Relaxed point defects in TeSe3Be4 (I-42m)

Each is one defect in a periodic cell, named by the atoms that it adds and removes. Nearby atoms may have rearranged, and its site needn't be the most stable one. Unless it was free, the lattice is the bulk crystal's, which may come from another functional.

As in place of one Se atom (AsBe24Se17Te6, charge +1), loosely relaxed in r2SCAN:
48
Lattice="2.6451 -7.9352 -5.2847 2.6451 7.9352 -5.2847 7.9352 -2.6451 5.2847" pbc="T T T"
As 5.114 2.168 -8.313
Se 5.28 -2.651 -7.938
Se 7.977 -0.05 -7.906
Be 4.031 -4.033 -6.663
Be 3.991 1.09 -6.718
Be 6.523 -1.278 -6.649
Se 5.35 -5.265 -5.327
Te 7.938 -2.65 -5.294
Se 5.265 -0.041 -5.277
Te 2.698 2.614 -5.335
Te 7.904 2.649 -5.291
Se 5.263 5.351 -5.248
Te 13.089 -2.424 -5.061
Be 6.579 -4.046 -3.917
Be 4.007 -1.257 -3.91
Be 9.303 -1.252 -3.919
Be 6.508 1.237 -3.917
Be 4.025 4.011 -3.9
Be 4.345 -6.491 -3.849
Be 11.758 -4.06 -3.846
Se 7.916 -5.312 -2.65
Se 5.322 -2.612 -2.662
Se 7.948 0.025 -2.657
Se 5.306 2.648 -2.658
Se 10.448 -2.727 -2.62
Se 2.636 0.039 -2.63
Be 9.131 -9.108 -1.392
Be 6.649 -6.66 -1.408
Be 1.484 -1.402 -1.435
Be 6.73 -1.354 -1.372
Be 3.94 1.409 -1.381
Be 9.212 1.388 -1.364
Be 6.694 3.896 -1.373
Be 9.125 -3.949 -1.343
Be 4.198 -3.541 -1.094
Se 7.844 -7.892 -0.048
Te 10.566 -5.319 0.013
Se 7.925 -2.646 0.006
Te 5.314 0.009 -0.004
Se 7.955 2.649 -0.014
Be 9.174 -6.763 1.312
Be 6.714 -3.891 1.393
Be 3.957 -1.375 1.408
Be 9.186 -1.376 1.353
Be 6.701 1.405 1.372
Se 7.939 0.007 2.635
Se 7.975 -5.274 2.683
Se 5.323 -2.655 2.657

As in place of one Se atom (AsBe24Se17Te6, charge +3), relaxed in r2SCAN:
48
Lattice="2.6451 -7.9352 -5.2847 2.6451 7.9352 -5.2847 7.9352 -2.6451 5.2847" pbc="T T T"
Se 5.302 -2.706 -8.071
Be 6.535 -1.321 -6.904
Be 3.963 1.219 -6.886
Be 4.138 -4.028 -6.707
Te 2.971 -2.313 -5.389
As 4.981 -0.293 -5.406
Te 7.859 -2.567 -5.292
Te 13.208 -2.632 -5.284
Te 2.684 2.539 -5.267
Te 7.847 2.532 -5.255
Se 5.292 5.279 -5.281
Se 5.301 -5.247 -5.239
Be 4.045 -6.538 -3.961
Be 11.819 -4.048 -3.987
Be 9.309 -1.166 -3.999
Be 4.091 3.984 -3.981
Be 6.557 -4.019 -3.874
Be 6.593 1.296 -3.665
Be 4.135 -1.171 -3.509
Se 10.507 -2.617 -2.795
Se 5.284 -7.924 -2.672
Se 2.65 -5.277 -2.67
Se 7.962 -5.258 -2.597
Se 7.936 -0.05 -2.585
Se 5.248 2.644 -2.588
Se 10.587 2.642 -2.627
Se 7.92 5.29 -2.624
Se 5.333 -2.693 -2.506
Se 2.621 0.042 -2.513
Be 9.218 -9.174 -1.408
Be 6.677 -6.669 -1.413
Be 9.182 -3.791 -1.417
Be 9.191 1.376 -1.406
Be 6.692 3.895 -1.419
Be 3.873 -3.923 -1.339
Be 1.388 -1.401 -1.339
Be 6.701 -1.417 -1.279
Be 3.898 1.409 -1.281
Se 7.982 -7.861 -0.046
Se 7.918 2.626 -0.007
Se 7.925 -2.685 0.074
Te 5.304 0.007 0.062
Be 6.637 -3.933 1.391
Be 3.904 -1.415 1.359
Be 9.175 -1.416 1.426
Be 6.693 1.408 1.403
Be 9.093 -6.755 1.491
Se 7.96 0.047 2.675

As in place of one Se atom (AsBe24Se17Te6, charge +2, atomic moments summing to 0.7 μB), loosely relaxed in r2SCAN:
48
Lattice="2.6451 -7.9352 -5.2847 2.6451 7.9352 -5.2847 7.9352 -2.6451 5.2847" pbc="T T T"
Se 5.313 -2.705 -8.071
Be 6.521 -1.323 -6.849
Be 3.956 1.217 -6.83
Be 4.138 -4.019 -6.705
Te 2.99 -2.293 -5.396
As 4.995 -0.296 -5.437
Te 7.883 -2.599 -5.312
Te 7.843 2.542 -5.271
Te 2.657 2.566 -5.295
Se 5.295 5.279 -5.286
Se 5.297 -5.245 -5.241
Be 11.816 -4.048 -3.975
Be 9.302 -1.187 -3.996
Be 4.077 3.983 -3.982
Be 4.042 -6.543 -3.949
Be 6.564 -4.015 -3.874
Be 6.572 1.278 -3.687
Be 4.153 -1.154 -3.519
Se 10.512 -2.609 -2.785
Se 5.282 -7.933 -2.669
Se 2.647 -5.279 -2.674
Se 7.956 -5.264 -2.598
Se 7.93 -0.047 -2.602
Se 5.252 2.636 -2.601
Se 7.93 5.289 -2.636
Se 5.337 -2.688 -2.513
Se 2.628 0.044 -2.526
Be 9.216 -9.181 -1.394
Be 6.668 -6.674 -1.398
Be 9.19 -3.796 -1.417
Be 9.184 1.378 -1.389
Be 6.688 3.902 -1.402
Be 3.869 -3.919 -1.339
Be 1.393 -1.398 -1.335
Be 6.705 -1.414 -1.276
Be 3.896 1.414 -1.278
Se 7.978 -7.869 -0.045
Se 7.919 2.632 -0.017
Te 10.567 5.29 -0.004
Se 7.935 -2.686 0.062
Te 5.312 0.011 0.054
Be 6.639 -3.931 1.388
Be 3.9 -1.407 1.367
Be 9.179 -1.403 1.421
Be 6.698 1.415 1.41
Be 9.074 -6.777 1.511
Se 7.944 -5.288 2.649
Se 7.958 0.041 2.676

As in place of one Se atom (AsBe24Se17Te6, atomic moments summing to 0.6 μB), loosely relaxed in r2SCAN:
48
Lattice="2.6451 -7.9352 -5.2847 2.6451 7.9352 -5.2847 7.9352 -2.6451 5.2847" pbc="T T T"
Se 5.281 -2.654 -7.928
Se 7.928 0.007 -7.909
As 5.218 2.675 -7.881
Be 4.033 -4.047 -6.663
Be 6.541 -1.262 -6.66
Be 4.088 1.19 -6.707
Se 5.269 -5.29 -5.266
Te 7.937 -2.655 -5.287
Se 5.287 -0.031 -5.263
Te 2.678 2.645 -5.317
Te 7.94 2.645 -5.273
Se 5.29 5.289 -5.273
Be 4.038 -6.563 -3.905
Be 6.541 -4.04 -3.907
Be 11.828 -4.045 -3.915
Be 4.043 -1.274 -3.901
Be 9.347 -1.258 -3.927
Be 6.546 1.24 -3.916
Be 4.047 4.036 -3.911
Se 7.951 -0.008 -2.655
Se 7.935 -5.298 -2.649
Se 10.563 -2.667 -2.648
Se 5.301 -2.645 -2.637
Se 2.647 0.004 -2.63
Se 5.292 2.639 -2.641
Be 9.18 -9.185 -1.394
Be 6.683 -6.678 -1.374
Be 3.893 -3.93 -1.409
Be 9.185 -3.906 -1.382
Be 1.409 -1.407 -1.377
Be 6.689 -1.39 -1.39
Be 3.898 1.398 -1.368
Be 9.203 1.387 -1.396
Be 6.689 3.893 -1.38
Te 10.566 -10.565 0.002
Se 7.93 -7.934 -0.026
Te 10.582 -5.29 -0.011
Se 7.936 -2.636 -0.009
Te 5.288 -0.006 0.002
Se 7.945 2.637 -0.01
Be 9.21 -6.717 1.354
Be 6.697 -3.899 1.364
Be 3.89 -1.395 1.374
Be 9.208 -1.405 1.357
Be 6.687 1.393 1.365
Se 7.944 -5.278 2.648
Se 5.292 -2.652 2.633
Se 7.944 -0.006 2.622

As in place of one Se atom (AsBe64Se47Te16, charge -1), relaxed in r2SCAN:
128
Lattice="0 -10.5803 -10.5695 -10.5803 0 -10.5695 10.5803 0 -10.5695" pbc="T T T"
Be -1.208 -9.371 -27.759
Se -5.285 -10.579 -26.423
Se 0.001 -5.293 -26.42
Be 1.216 -9.364 -25.092
Be -4.025 -9.325 -25.049
Be -1.254 -6.555 -25.05
Se 2.651 -10.579 -23.775
Se 0.004 -7.925 -23.776
Be -6.682 -9.183 -22.513
Be -1.396 -9.182 -22.53
Be 3.89 -9.197 -22.519
Be -3.895 -6.683 -22.516
Be 1.384 -6.688 -22.517
Be -1.397 -3.897 -22.513
Te 0.002 -10.579 -21.15
Te 5.291 -10.577 -21.141
Se -2.647 -7.933 -21.137
Se 2.645 -7.936 -21.134
Te 0.002 -5.287 -21.139
Te 0 0.001 -21.128
Be -9.183 -9.183 -19.752
Be -3.899 -9.183 -19.769
Be 1.391 -9.189 -19.771
Be 6.69 -9.198 -19.762
Be -6.682 -6.682 -19.769
Be -1.395 -6.681 -19.77
Be 3.898 -6.685 -19.763
Be -3.898 -3.897 -19.769
Be 1.383 -3.891 -19.761
Be -1.398 -1.395 -19.751
Se -7.928 -10.579 -18.499
Se 7.927 -10.578 -18.498
Se -5.288 -7.931 -18.498
Se 0.001 -7.933 -18.495
Se 5.291 -7.938 -18.493
Se -2.649 -5.292 -18.499
Se 2.644 -5.291 -18.495
Se -0.001 -2.651 -18.501
Be -6.552 -9.326 -17.232
Be -1.251 -9.328 -17.233
Be 4.043 -9.33 -17.227
Be -9.327 -6.55 -17.233
Be -4.041 -6.539 -17.232
Be 1.249 -6.534 -17.226
Be 6.544 -6.541 -17.219
Be -6.539 -4.04 -17.233
Be -1.254 -4.028 -17.234
Be 4.036 -4.035 -17.219
Be -4.027 -1.255 -17.232
Be 1.209 -1.21 -17.191
Te -2.645 -7.936 -15.855
Te 2.642 -7.935 -15.854
Te 7.936 -7.936 -15.864
Se -5.292 -5.291 -15.854
Se -0.002 -5.285 -15.851
Se 5.289 -5.288 -15.851
Te 2.645 -2.642 -15.862
Se 5.287 0 -15.853
Te -7.934 -7.931 -15.848
Te -2.647 -2.649 -15.846
As 0.002 0.001 -15.848
Be -4.043 -9.329 -14.485
Be 1.253 -9.327 -14.479
Be -6.543 -6.545 -14.489
Be -1.25 -6.538 -14.484
Be 4.041 -6.54 -14.481
Be -9.329 -4.041 -14.485
Be -4.039 -4.037 -14.49
Be 1.255 -4.026 -14.48
Be 6.541 -4.04 -14.48
Be 4.026 -1.253 -14.479
Be -6.536 -1.249 -14.486
Be -1.215 -1.214 -14.522
Se -2.647 -10.579 -13.211
Se -5.287 -7.936 -13.208
Se 0 -7.934 -13.21
Se 5.289 -7.932 -13.209
Se -7.938 -5.288 -13.211
Se -2.642 -5.29 -13.212
Se 2.649 -5.292 -13.209
Se 7.934 -5.287 -13.21
Se -0.003 -2.653 -13.208
Se -5.293 -2.642 -13.21
Se 5.292 -2.647 -13.21
Se -7.934 0 -13.211
Se -2.654 -0.001 -13.204
Be 1.397 -1.398 -11.96
Be -1.391 -9.189 -11.94
Be -3.893 -6.683 -11.946
Be 1.398 -6.68 -11.943
Be -6.686 -3.895 -11.946
Be -1.383 -3.891 -11.948
Be 3.897 -3.895 -11.945
Be -9.189 -1.39 -11.94
Be -3.891 -1.383 -11.948
Be 6.682 -1.397 -11.944
Se -2.643 -7.935 -10.569
Se 2.647 -7.933 -10.57
Te -5.291 -5.29 -10.569
Te -0.001 -5.29 -10.568
Te 5.29 -5.29 -10.572
Se -7.937 -2.643 -10.568
Se -2.644 -2.644 -10.564
Se 2.646 -2.646 -10.566
Se 7.934 -2.645 -10.569
Te -5.291 0 -10.569
Be -1.381 -6.689 -9.191
Be -3.897 -3.896 -9.194
Be 1.397 -3.899 -9.198
Be -6.689 -1.381 -9.192
Be -1.39 -1.388 -9.203
Be 3.899 -1.395 -9.201
Se 0.001 -7.928 -7.93
Se -2.641 -5.287 -7.925
Se 2.65 -5.288 -7.928
Se -5.289 -2.641 -7.925
Se -0.001 -2.645 -7.927
Se 5.287 -2.647 -7.929
Se -2.646 0.001 -7.926
Se 2.646 0.001 -7.926
Be -1.248 -4.043 -6.657
Be 1.252 -1.252 -6.663
Be -4.042 -1.25 -6.657
Te -2.643 -2.645 -5.282
Te 2.647 -2.644 -5.286
Se 0.001 0.001 -5.283
Be -1.252 -1.251 -3.909
Se 0 -2.644 -2.641
